Relaxed point defects in BeCN2 (I-42d)

Each is one defect in a periodic cell, named by the atoms that it adds and removes. Nearby atoms may have rearranged, and its site needn't be the most stable one. Unless it was free, the lattice is the bulk crystal's, which may come from another functional.

Be in place of one N atom (Be33C32N63, charge +5), loosely relaxed in r2SCAN:
128
Lattice="0 -7.4949 -6.9507 -7.4949 0 -6.9507 7.4949 0 -6.9507" pbc="T T T"
N -0.902 -6.734 -18.29
C -0.017 -7.468 -17.321
Be 1.858 -5.609 -17.347
N -2.957 -6.552 -16.502
N 0.765 -6.552 -16.499
N -0.77 -4.677 -16.511
Be 5.571 -7.492 -15.653
Be 1.876 -7.482 -15.608
C 0.005 -5.616 -15.624
C 3.738 -5.61 -15.62
Be 1.865 -3.766 -15.633
N -0.935 -6.381 -14.768
N 2.809 -6.379 -14.763
N -2.833 -4.88 -14.798
N 0.932 -4.853 -14.766
N -0.939 -2.643 -14.768
N -4.966 -6.454 -14.54
Be -3.679 -7.452 -13.86
Be 0.007 -7.485 -13.889
Be 3.727 -7.485 -13.889
C -1.844 -5.632 -13.893
C 1.871 -5.622 -13.891
C 5.603 -5.598 -13.882
Be -0.012 -3.777 -13.899
Be 3.756 -3.756 -13.89
C 1.86 -2.013 -13.871
Be -5.805 -7.494 -13.801
N 1.103 -6.551 -13.028
N -2.638 -6.538 -13.024
N 4.852 -6.55 -13.032
N -4.915 -4.696 -13.036
N -1.113 -4.685 -13.037
N 2.643 -4.681 -13.027
N -2.669 -2.836 -13.034
N 1.093 -2.844 -13.009
N -1.151 -0.972 -13.018
C -1.853 -7.479 -12.15
C 1.869 -7.484 -12.17
C 5.593 -7.493 -12.169
Be -3.753 -5.627 -12.165
Be 0.005 -5.62 -12.159
Be 3.74 -5.613 -12.172
C -1.893 -3.766 -12.159
C 1.874 -3.779 -12.153
Be -0.049 -1.932 -12.161
Be 3.84 -1.908 -12.109
Be 7.313 -5.451 -12.027
C 2.019 -0.275 -11.814
N -4.721 -6.773 -11.259
N -0.937 -6.713 -11.284
N 2.815 -6.718 -11.297
N -6.555 -4.509 -11.31
N -2.837 -4.52 -11.294
N 0.943 -4.516 -11.277
N 4.697 -4.494 -11.305
N -4.702 -2.97 -11.293
N -0.955 -2.997 -11.289
N 2.819 -2.976 -11.298
N -2.812 -0.754 -11.292
N 0.887 -0.749 -11.315
C 3.738 -7.49 -10.462
Be 5.661 -5.58 -10.458
C 3.776 -3.714 -10.46
C 0 -7.477 -10.441
Be -1.879 -5.604 -10.424
Be 1.886 -5.619 -10.444
C -0.009 -3.753 -10.424
C -3.765 -3.743 -10.419
Be -1.889 -1.877 -10.417
C 3.811 -0.014 -10.355
Be 1.944 -1.959 -10.347
N 0.76 -6.537 -9.56
N -4.523 -4.686 -9.556
N 3.038 -4.69 -9.569
N 0.758 -2.792 -9.568
N 4.524 -2.799 -9.559
N -0.776 -0.919 -9.559
N -2.973 -6.546 -9.538
N -0.772 -4.68 -9.545
N -6.73 -2.791 -9.548
N -3 -2.796 -9.549
N -4.51 -0.904 -9.548
N 2.996 -0.934 -9.543
C 4.016 -5.47 -8.912
Be 1.874 -7.449 -8.814
C 0.002 -5.599 -8.711
Be -1.888 -3.727 -8.682
Be 1.91 -3.682 -8.72
Be 5.648 -3.704 -8.715
C -3.753 -1.858 -8.682
C 3.753 -1.87 -8.673
C 7.439 -1.9 -8.73
C -0.005 -1.848 -8.676
Be -1.853 -0.003 -8.663
N -0.898 -6.352 -7.771
N -2.807 -4.849 -7.814
N 0.909 -4.784 -7.811
N -4.696 -2.649 -7.798
N -0.951 -2.608 -7.824
N 2.81 -2.637 -7.818
N -6.526 -1.105 -7.751
N -2.837 -1.08 -7.806
N 0.937 -1.093 -7.819
N 4.678 -1.112 -7.808
Be 7.113 -0.226 -7.201
C 1.949 -5.337 -7.129
Be 3.766 -3.717 -6.977
Be -0.034 -3.67 -6.943
C 1.864 -1.853 -6.943
C 5.57 -1.909 -6.938
C -1.873 -1.845 -6.944
N -1.119 -4.649 -6.087
N -2.636 -2.789 -6.082
N 1.094 -2.786 -6.08
N -1.108 -0.917 -6.075
N 2.635 -0.93 -6.079
N -4.87 -0.941 -5.98
C -1.877 -3.709 -5.217
C 1.851 -3.696 -5.214
Be 3.728 -1.87 -5.207
Be -0.003 -1.844 -5.207
N -0.933 -2.957 -4.337
N -2.798 -0.751 -4.324
N 0.933 -0.751 -4.337
C -0.007 -3.727 -3.467
Be -1.865 -1.865 -3.469
Be 1.87 -1.855 -3.483
N -0.773 -0.918 -2.576

Be in place of one N atom (Be33C32N63, charge -1), loosely relaxed in r2SCAN:
128
Lattice="0 -7.4949 -6.9507 -7.4949 0 -6.9507 7.4949 0 -6.9507" pbc="T T T"
N -0.981 -6.76 -18.208
Be 1.88 -5.655 -17.391
Be -1.869 -5.629 -17.384
N -2.959 -6.56 -16.537
N 0.765 -6.567 -16.504
N -0.763 -4.688 -16.519
C 0.002 -5.626 -15.644
C 3.741 -5.619 -15.638
Be -1.854 -3.743 -15.642
N -0.935 -6.393 -14.773
N 2.805 -6.39 -14.769
N -4.625 -6.342 -14.844
N -2.784 -4.842 -14.791
N 0.933 -4.849 -14.77
N -0.929 -2.637 -14.762
Be -3.763 -7.478 -13.905
Be 7.309 -7.442 -13.863
C -1.873 -5.619 -13.908
C 1.869 -5.618 -13.902
Be 0.003 -3.741 -13.891
Be 3.731 -3.734 -13.9
C -1.886 -1.882 -13.884
Be -6.251 -6.565 -13.04
N -2.644 -6.557 -13.035
N 1.102 -6.558 -13.034
N 4.835 -6.558 -13.033
N -1.105 -4.686 -13.03
N 2.636 -4.679 -13.03
N -4.807 -4.643 -13.047
N -2.651 -2.822 -13.032
N 1.107 -2.806 -13.025
N -1.142 -0.952 -13.019
Be 7.32 -5.676 -12.201
Be -3.764 -5.639 -12.156
Be -0.001 -5.62 -12.158
Be 3.741 -5.618 -12.162
C -1.88 -3.75 -12.16
C 1.872 -3.738 -12.154
Be -3.763 -1.889 -12.161
Be 0.013 -1.853 -12.149
C -1.899 -0.018 -12.146
C 1.951 -0.068 -12.037
N -0.936 -6.726 -11.295
N 2.804 -6.728 -11.299
N -6.558 -4.572 -11.345
N -2.815 -4.523 -11.291
N 0.935 -4.513 -11.293
N 4.687 -4.51 -11.308
N -4.699 -2.987 -11.292
N -0.944 -2.971 -11.3
N 2.817 -2.971 -11.289
N -2.837 -0.786 -11.293
N -4.628 -6.774 -11.225
N 0.954 -0.828 -11.209
C 0.002 -7.49 -10.422
Be -1.876 -5.62 -10.42
Be 1.877 -5.615 -10.421
C -3.758 -3.752 -10.429
C -0.009 -3.738 -10.428
C 3.759 -3.743 -10.435
Be -5.627 -1.878 -10.422
Be -1.884 -1.879 -10.42
Be 1.876 -1.887 -10.384
C 0 -0.03 -10.416
C 3.787 -0.004 -10.38
N 0.765 -6.55 -9.562
N -4.526 -4.688 -9.561
N -0.78 -4.674 -9.573
N 3.008 -4.675 -9.586
N -6.723 -2.811 -9.558
N -2.99 -2.812 -9.558
N 0.755 -2.812 -9.558
N 4.535 -2.811 -9.559
N -4.527 -0.933 -9.556
N -2.959 -6.557 -9.531
N -0.781 -0.948 -9.544
N 3.006 -0.946 -9.532
Be -1.871 -7.488 -8.679
Be 1.882 -7.461 -8.671
C -0.002 -5.593 -8.7
C 3.79 -5.616 -8.736
Be -5.626 -3.744 -8.689
Be -1.884 -3.744 -8.69
Be 1.875 -3.737 -8.726
C -3.758 -1.87 -8.687
C -0.01 -1.883 -8.688
C 3.759 -1.878 -8.682
Be -1.876 -0.002 -8.69
Be 1.876 -0.007 -8.689
N -0.981 -6.358 -7.86
N 0.952 -4.797 -7.907
N -2.838 -4.836 -7.823
N -0.944 -2.651 -7.817
N -4.698 -2.636 -7.824
N 2.816 -2.649 -7.829
N -2.816 -1.101 -7.825
N 0.935 -1.112 -7.824
N 4.686 -1.113 -7.808
N -6.558 -1.049 -7.77
C 1.954 -5.556 -7.079
C -1.898 -5.604 -6.968
Be 0.012 -3.771 -6.962
Be 3.759 -3.745 -6.96
C -1.879 -1.871 -6.954
C 1.871 -1.884 -6.959
Be -0.001 -0.003 -6.953
C -5.61 -1.856 -6.923
Be 3.742 -0.003 -6.949
N -1.141 -4.672 -6.095
N -2.651 -2.801 -6.085
N 1.105 -2.818 -6.092
N -4.806 -0.98 -6.07
N -1.104 -0.936 -6.086
N 2.638 -0.944 -6.086
C 1.884 -3.767 -5.241
C -1.885 -3.74 -5.231
Be -3.734 -1.876 -5.202
Be 0.003 -1.882 -5.22
C -1.875 -0.002 -5.209
C 1.869 -0.005 -5.214
N -0.931 -2.984 -4.354
N -2.785 -0.779 -4.326
N 0.933 -0.773 -4.346
C 0.002 -3.769 -3.497
Be -1.855 -1.878 -3.47
C 3.742 -0.003 -3.477
N -0.764 -0.933 -2.598
C 0.002 -1.852 -1.718

Be in place of one N atom (Be33C32N63, charge +2, atomic moments summing to 0.8 μB), loosely relaxed in r2SCAN:
128
Lattice="0 -7.4949 -6.9507 -7.4949 0 -6.9507 7.4949 0 -6.9507" pbc="T T T"
N -0.899 -6.74 -18.283
Be 1.869 -5.624 -17.357
N -2.963 -6.558 -16.521
N 0.763 -6.561 -16.498
N -0.767 -4.681 -16.507
Be -1.867 -7.491 -15.632
Be 1.872 -7.494 -15.622
Be 5.59 -7.49 -15.64
C -0.001 -5.623 -15.63
C 3.737 -5.614 -15.625
Be -1.871 -3.747 -15.64
Be 1.866 -3.75 -15.627
N -4.708 -6.358 -14.782
N -0.94 -6.386 -14.764
N 2.807 -6.386 -14.761
N -2.812 -4.853 -14.777
N 0.932 -4.85 -14.765
N -0.927 -2.63 -14.768
Be -3.66 -7.489 -13.892
Be 0.001 -7.49 -13.894
Be 3.733 -7.492 -13.891
C -1.869 -5.615 -13.9
C 1.871 -5.617 -13.894
C 5.601 -5.604 -13.89
Be 0.002 -3.751 -13.894
Be 3.747 -3.748 -13.887
C 1.892 -1.913 -13.869
Be -5.743 -7.172 -13.664
N 1.103 -6.551 -13.029
N 4.849 -6.554 -13.029
N -2.641 -6.547 -13.025
N -4.882 -4.676 -13.043
N -1.111 -4.679 -13.034
N 2.638 -4.677 -13.025
N -2.655 -2.82 -13.035
N 1.108 -2.806 -13.02
N -1.136 -0.962 -13.013
C -1.869 -7.489 -12.153
C 1.869 -7.489 -12.165
Be -3.772 -5.625 -12.16
Be -0.002 -5.615 -12.162
Be 3.741 -5.614 -12.16
C -1.888 -3.755 -12.161
C 1.874 -3.751 -12.15
Be 7.416 -5.547 -12.113
Be -0.012 -1.895 -12.134
Be 3.792 -1.887 -12.127
C 1.882 -0.104 -11.978
N -4.702 -6.753 -11.261
N -0.943 -6.718 -11.293
N 2.809 -6.721 -11.295
N -6.554 -4.524 -11.306
N -2.83 -4.52 -11.296
N 0.931 -4.51 -11.289
N 4.691 -4.51 -11.296
N -4.699 -2.976 -11.294
N -0.955 -2.983 -11.293
N 2.812 -2.97 -11.287
N -2.812 -0.763 -11.294
N 0.924 -0.823 -11.219
C -0.006 -7.479 -10.438
C 3.75 -7.49 -10.44
Be -1.887 -5.614 -10.426
Be 1.875 -5.609 -10.436
Be 5.633 -5.612 -10.433
C -3.761 -3.746 -10.425
C -0.016 -3.744 -10.424
C 3.758 -3.742 -10.428
C 7.484 -3.745 -10.421
Be -1.885 -1.876 -10.417
Be 1.883 -1.905 -10.371
Be 5.616 -1.874 -10.418
C -0.004 -0.014 -10.395
C 3.763 -0.003 -10.389
N 0.758 -6.545 -9.562
N -4.522 -4.68 -9.552
N -0.787 -4.683 -9.561
N 2.993 -4.683 -9.565
N -2.992 -2.807 -9.553
N 0.747 -2.809 -9.554
N 4.521 -2.808 -9.55
N -4.509 -0.932 -9.562
N -2.979 -6.549 -9.54
N -6.729 -2.787 -9.542
N -0.786 -0.931 -9.548
N 2.989 -0.938 -9.538
Be 1.888 -7.478 -8.792
C -0.008 -5.594 -8.706
C 3.793 -5.604 -8.729
Be -1.886 -3.739 -8.684
Be 1.88 -3.711 -8.72
C -3.751 -1.871 -8.685
C -0.013 -1.868 -8.681
C 3.746 -1.876 -8.677
C 7.443 -1.867 -8.716
N 0.916 -4.786 -7.874
N -0.923 -6.365 -7.79
N -2.816 -4.844 -7.812
N -4.693 -2.639 -7.809
N -0.95 -2.633 -7.816
N 2.805 -2.645 -7.819
N -2.816 -1.101 -7.817
N 0.929 -1.103 -7.819
N 4.679 -1.108 -7.81
N -6.505 -1.023 -7.737
C 1.857 -5.471 -7.051
Be 7.242 -0.117 -7.055
Be -0.013 -3.712 -6.958
Be 3.748 -3.742 -6.956
C -1.871 -1.866 -6.943
C 1.865 -1.867 -6.95
C 5.593 -1.893 -6.947
N -1.111 -4.671 -6.086
N -2.637 -2.803 -6.075
N 1.098 -2.802 -6.082
N -1.107 -0.929 -6.076
N 2.634 -0.936 -6.078
N -4.836 -0.942 -6.049
C -1.873 -3.731 -5.204
C 1.867 -3.733 -5.22
Be 0 -1.862 -5.21
Be 3.736 -1.874 -5.21
C 5.604 -0.002 -5.209
N -0.933 -2.968 -4.337
N -2.805 -0.761 -4.327
N 0.931 -0.759 -4.339
Be 1.869 -1.868 -3.481
N -0.778 -0.918 -2.595

Be in place of one N atom (Be33C32N63, charge +4, atomic moments summing to 0.7 μB), loosely relaxed in r2SCAN:
128
Lattice="0 -7.4949 -6.9507 -7.4949 0 -6.9507 7.4949 0 -6.9507" pbc="T T T"
N -0.901 -6.74 -18.284
Be 1.862 -5.617 -17.353
C -0.01 -7.494 -17.332
N -2.952 -6.553 -16.509
N 0.76 -6.557 -16.499
N -0.763 -4.677 -16.511
Be 1.873 -7.484 -15.615
Be 5.58 -7.492 -15.649
C 0.004 -5.619 -15.624
C 3.737 -5.611 -15.624
Be 1.868 -3.756 -15.632
N -0.935 -6.389 -14.767
N 2.809 -6.381 -14.763
N -2.824 -4.87 -14.799
N 0.932 -4.848 -14.769
N -0.937 -2.637 -14.764
N -4.895 -6.436 -14.6
Be -3.682 -7.463 -13.872
Be 0.008 -7.488 -13.889
Be 3.73 -7.488 -13.892
C -1.846 -5.628 -13.9
C 1.87 -5.617 -13.897
C 5.6 -5.601 -13.887
Be -0.006 -3.766 -13.896
Be 3.749 -3.751 -13.887
C 1.874 -1.967 -13.869
Be -5.808 -7.365 -13.715
N 4.85 -6.552 -13.03
N -2.635 -6.54 -13.029
N 1.108 -6.55 -13.028
N -4.903 -4.695 -13.038
N -1.114 -4.683 -13.036
N 2.638 -4.681 -13.024
N -2.663 -2.835 -13.033
N 1.097 -2.829 -13.016
N -1.149 -0.973 -13.009
C -1.861 -7.484 -12.154
C 1.867 -7.488 -12.167
Be -3.757 -5.633 -12.163
Be 0.003 -5.619 -12.161
Be 3.74 -5.613 -12.169
C -1.891 -3.764 -12.154
C 1.871 -3.766 -12.154
Be 7.357 -5.499 -12.065
Be -0.033 -1.921 -12.143
Be 3.815 -1.896 -12.119
C 1.944 -0.189 -11.912
N -4.716 -6.759 -11.271
N -0.942 -6.712 -11.29
N 2.814 -6.72 -11.297
N -6.555 -4.515 -11.308
N -2.837 -4.524 -11.294
N 0.942 -4.518 -11.279
N 4.695 -4.497 -11.304
N -4.699 -2.973 -11.295
N -0.955 -2.994 -11.286
N 2.812 -2.971 -11.293
N -2.814 -0.759 -11.291
N 0.904 -0.803 -11.253
C 3.741 -7.492 -10.455
Be 5.668 -5.585 -10.461
C 3.771 -3.715 -10.458
C -0.006 -7.477 -10.442
Be -1.885 -5.61 -10.422
Be 1.883 -5.622 -10.44
C -0.011 -3.754 -10.424
C -3.763 -3.744 -10.419
Be -1.888 -1.878 -10.414
Be 1.906 -1.929 -10.365
C 3.781 -0.01 -10.376
N 0.758 -6.542 -9.559
N -4.524 -4.685 -9.556
N 3.03 -4.69 -9.569
N 0.753 -2.811 -9.553
N 4.522 -2.8 -9.559
N -4.512 -0.908 -9.55
N -2.982 -6.547 -9.543
N -0.775 -4.684 -9.548
N -6.728 -2.788 -9.543
N -2.995 -2.802 -9.548
N -0.779 -0.929 -9.548
N 2.985 -0.935 -9.543
C 3.983 -5.494 -8.885
Be 1.87 -7.466 -8.789
C -0.006 -5.606 -8.709
Be -1.888 -3.735 -8.68
Be 1.908 -3.691 -8.72
Be 5.65 -3.706 -8.712
C -3.754 -1.862 -8.684
C -0.008 -1.861 -8.673
C 3.751 -1.868 -8.679
C 7.447 -1.88 -8.714
Be -1.855 -0.007 -8.667
N -0.912 -6.361 -7.779
N -2.814 -4.847 -7.81
N 0.908 -4.798 -7.816
N -4.693 -2.644 -7.804
N -0.952 -2.62 -7.818
N 2.809 -2.639 -7.819
N -2.833 -1.089 -7.81
N 0.935 -1.098 -7.818
N 4.679 -1.109 -7.81
N -6.527 -1.075 -7.748
C 1.953 -5.363 -7.125
Be 7.168 -0.178 -7.122
Be 3.768 -3.721 -6.976
Be -0.029 -3.686 -6.942
C -1.874 -1.852 -6.943
C 1.865 -1.857 -6.946
C 5.579 -1.903 -6.939
N -1.117 -4.66 -6.086
N -2.638 -2.792 -6.078
N 1.098 -2.793 -6.081
N -1.107 -0.922 -6.076
N 2.635 -0.932 -6.079
N -4.858 -0.957 -6.015
C -1.875 -3.716 -5.215
C 1.853 -3.707 -5.212
Be 3.732 -1.873 -5.209
Be -0.001 -1.849 -5.207
C 5.596 -0.002 -5.212
N -0.934 -2.957 -4.339
N -2.805 -0.753 -4.329
N 0.933 -0.755 -4.334
C -0.007 -3.726 -3.471
Be -1.867 -1.862 -3.47
Be 1.87 -1.86 -3.479
N -0.773 -0.915 -2.586

Be in place of one N atom (Be33C32N63, charge -2, atomic moments summing to 0.7 μB), loosely relaxed in r2SCAN:
128
Lattice="0 -7.4949 -6.9507 -7.4949 0 -6.9507 7.4949 0 -6.9507" pbc="T T T"
N -0.973 -6.759 -18.202
Be -1.859 -5.632 -17.391
N -2.963 -6.554 -16.531
N 0.765 -6.565 -16.507
N -0.765 -4.684 -16.518
Be -5.637 -7.456 -15.576
C 0.002 -5.623 -15.649
Be -1.857 -3.745 -15.641
C 0.009 -1.872 -15.622
N -0.936 -6.391 -14.775
N 2.806 -6.392 -14.771
N -4.626 -6.338 -14.831
N 0.936 -4.852 -14.77
N -2.783 -4.839 -14.785
N -0.938 -2.647 -14.764
Be -3.781 -7.481 -13.899
Be 7.375 -7.485 -13.9
C -1.874 -5.62 -13.905
C 1.871 -5.621 -13.902
Be 0 -3.743 -13.894
C -1.884 -1.882 -13.882
C 1.883 -1.872 -13.889
Be -6.333 -6.558 -13.039
N -2.648 -6.557 -13.035
N 1.101 -6.56 -13.033
N 4.844 -6.56 -13.033
N -1.103 -4.688 -13.028
N 2.642 -4.684 -13.032
N -4.81 -4.621 -13.04
N -2.653 -2.821 -13.03
N 1.102 -2.814 -13.027
N -1.136 -0.954 -13.03
Be -3.781 -5.635 -12.164
Be -0.002 -5.62 -12.154
Be 3.75 -5.621 -12.162
Be 7.378 -5.632 -12.164
C -1.881 -3.75 -12.162
C 1.874 -3.74 -12.159
Be -3.759 -1.885 -12.157
Be 3.753 -1.879 -12.162
Be 0.017 -1.841 -12.16
C -1.88 -0.014 -12.151
C 1.927 -0.061 -12.07
N -0.935 -6.726 -11.294
N 2.806 -6.725 -11.296
N -6.569 -4.523 -11.315
N -2.814 -4.521 -11.291
N 0.937 -4.512 -11.293
N 4.687 -4.508 -11.306
N -4.69 -2.973 -11.279
N -0.942 -2.974 -11.301
N 2.815 -2.975 -11.29
N -2.832 -0.783 -11.293
N -4.631 -6.775 -11.24
N 0.949 -0.828 -11.211
Be -5.635 -5.658 -10.48
C 0.002 -7.494 -10.415
Be -1.878 -5.621 -10.419
Be 1.875 -5.617 -10.413
C -3.756 -3.753 -10.425
C -0.008 -3.738 -10.426
C 3.758 -3.744 -10.434
Be -5.63 -1.873 -10.409
Be -1.88 -1.877 -10.424
Be 1.874 -1.88 -10.393
C -3.751 -0.001 -10.421
C 0 -0.03 -10.42
C 3.78 -0.008 -10.393
N 0.765 -6.553 -9.559
N -4.528 -4.696 -9.566
N -0.784 -4.673 -9.577
N 3.006 -4.674 -9.585
N -6.734 -2.811 -9.559
N -2.983 -2.811 -9.558
N 0.759 -2.811 -9.559
N 4.534 -2.811 -9.56
N -2.963 -6.563 -9.538
N -0.782 -0.951 -9.539
N -4.528 -0.927 -9.548
N 3.005 -0.948 -9.533
Be -1.861 -7.485 -8.674
C -3.75 -5.621 -8.691
C 0.001 -5.594 -8.695
C 3.783 -5.612 -8.724
Be -5.629 -3.749 -8.702
Be -1.88 -3.746 -8.687
Be 1.873 -3.741 -8.72
C -3.756 -1.869 -8.688
C -0.007 -1.885 -8.687
C 3.758 -1.877 -8.682
Be -1.878 -0.001 -8.693
Be 1.875 -0.005 -8.698
N -0.974 -6.358 -7.863
N 0.95 -4.795 -7.909
N -2.83 -4.84 -7.823
N -4.691 -2.65 -7.838
N -0.943 -2.649 -7.814
N 2.816 -2.646 -7.829
N -6.571 -1.102 -7.8
N -2.814 -1.101 -7.827
N 0.937 -1.11 -7.823
N 4.687 -1.113 -7.811
C -1.878 -5.61 -6.961
C 1.932 -5.56 -7.048
Be 0.018 -3.785 -6.951
Be -3.759 -3.736 -6.954
Be 3.753 -3.742 -6.953
C -1.882 -1.872 -6.951
C 1.873 -1.882 -6.955
Be -0.002 -0.002 -6.956
Be 3.75 -0.002 -6.95
N -1.134 -4.67 -6.087
N -2.654 -2.802 -6.085
N 1.102 -2.809 -6.09
N -4.809 -0.999 -6.078
N -1.104 -0.933 -6.088
N 2.642 -0.939 -6.085
C 1.885 -3.751 -5.227
C -1.883 -3.743 -5.231
Be 0 -1.88 -5.217
C -1.876 -0.001 -5.211
C 1.872 -0.003 -5.21
N -0.936 -2.977 -4.353
N -2.785 -0.781 -4.333
N 0.934 -0.771 -4.345
C 0.01 -3.756 -3.494
Be -1.857 -1.876 -3.473
N -0.766 -0.94 -2.599

Be in place of one C atom (Be33C31N64, charge -2), loosely relaxed in r2SCAN:
128
Lattice="0 -7.4949 -6.9507 -7.4949 0 -6.9507 7.4949 0 -6.9507" pbc="T T T"
Be -0.028 -5.663 -19.109
N -1.038 -6.674 -18.342
C 3.739 -7.492 -17.378
Be -1.853 -5.647 -17.395
Be 1.851 -5.642 -17.359
C -0.002 -3.756 -17.381
N -2.971 -6.564 -16.503
N -0.762 -4.671 -16.507
N 0.822 -6.458 -16.417
Be 1.833 -7.468 -15.643
Be 5.617 -7.493 -15.634
C -3.741 -5.626 -15.647
C 0.056 -5.599 -15.625
C 3.737 -5.615 -15.64
Be -1.866 -3.751 -15.645
Be 1.873 -3.751 -15.637
C 0.002 -1.878 -15.638
N -4.677 -6.39 -14.78
N -0.927 -6.375 -14.76
N 2.812 -6.378 -14.761
N -2.809 -4.85 -14.775
N -0.938 -2.644 -14.77
N 0.941 -4.805 -14.722
Be 3.731 -7.488 -13.921
C -5.62 -5.631 -13.901
C -1.863 -5.621 -13.907
C 1.879 -5.601 -13.896
C 5.601 -5.616 -13.91
Be 0.007 -3.732 -13.88
Be 0.001 -0.001 -13.883
N 4.805 -6.553 -13.087
N -6.372 -6.566 -13.049
N -2.64 -6.558 -13.037
N 1.108 -6.555 -13.033
N -4.849 -4.687 -13.034
N -1.107 -4.678 -13.028
N 2.655 -4.681 -13.022
N -2.644 -2.81 -13.035
N 1.12 -2.813 -13.045
N -1.123 -0.928 -13.048
C 1.876 -7.493 -12.168
C 5.597 -7.44 -12.181
Be -3.749 -5.63 -12.159
Be 0.002 -5.617 -12.168
Be 3.751 -5.623 -12.165
C -5.625 -3.755 -12.16
C 5.615 -3.759 -12.164
C -1.87 -3.741 -12.159
C 1.88 -3.738 -12.165
Be -3.744 -1.867 -12.158
Be 3.745 -1.875 -12.165
Be 0.028 -1.833 -12.159
C 1.895 -0.057 -12.182
N 1.038 -0.824 -11.39
N -4.671 -6.733 -11.303
N -0.937 -6.725 -11.298
N 2.807 -6.724 -11.295
N -6.562 -4.524 -11.304
N -2.81 -4.517 -11.295
N 0.939 -4.516 -11.3
N 4.682 -4.52 -11.291
N -4.685 -2.98 -11.295
N -0.932 -2.972 -11.305
N 2.813 -2.976 -11.292
N -2.824 -0.764 -11.3
Be -1.878 -5.621 -10.423
Be 1.875 -5.619 -10.427
C -3.748 -3.748 -10.422
C 0.001 -3.74 -10.43
C 3.747 -3.748 -10.435
Be -5.618 -1.876 -10.423
Be -1.851 -1.856 -10.408
Be 1.854 -1.85 -10.443
Be 5.619 -1.877 -10.427
C -3.739 -0.002 -10.427
Be 0 -0.001 -10.427
N -2.981 -6.557 -9.555
N 0.769 -6.56 -9.559
N -4.518 -4.682 -9.565
N -0.771 -4.687 -9.563
N 2.98 -4.685 -9.562
N -6.724 -2.809 -9.563
N -2.978 -2.815 -9.565
N 0.761 -2.826 -9.557
N 4.514 -2.812 -9.562
N -4.514 -0.939 -9.557
N 2.974 -0.933 -9.553
N -0.821 -1.039 -9.468
C -0.003 -5.62 -8.687
Be -1.873 -3.745 -8.686
Be 1.865 -3.745 -8.695
C -3.738 -1.88 -8.69
C -0.057 -1.898 -8.674
C 3.74 -1.872 -8.695
Be -5.616 -0.004 -8.683
Be -1.833 -0.03 -8.693
N -0.94 -6.39 -7.823
N 0.937 -4.853 -7.821
N -2.815 -4.84 -7.835
N -4.68 -2.655 -7.834
N -0.941 -2.693 -7.77
N 2.808 -2.647 -7.822
N -6.555 -1.109 -7.825
N -2.813 -1.119 -7.811
N 0.927 -1.123 -7.81
N 4.677 -1.106 -7.83
Be 3.748 -3.749 -6.951
C -5.601 -1.879 -6.958
C 1.863 -1.875 -6.955
C 5.62 -1.863 -6.95
Be -3.731 -0.007 -6.971
Be 0 -0.001 -6.967
Be -0.006 -3.765 -6.929
Be -3.747 -3.748 -6.95
C -1.879 -1.895 -6.947
N -1.119 -4.684 -6.094
N -2.653 -2.816 -6.072
N 1.107 -2.818 -6.077
N -4.804 -0.942 -6.134
N -1.109 -0.941 -6.082
N 2.642 -0.939 -6.085
Be -0.003 -1.879 -5.218
C -1.877 -0.004 -5.217
N -0.94 -2.979 -4.35
N -2.809 -0.773 -4.343
N 0.937 -0.771 -4.347
C 0 0 -3.478
N -0.768 -0.937 -2.609
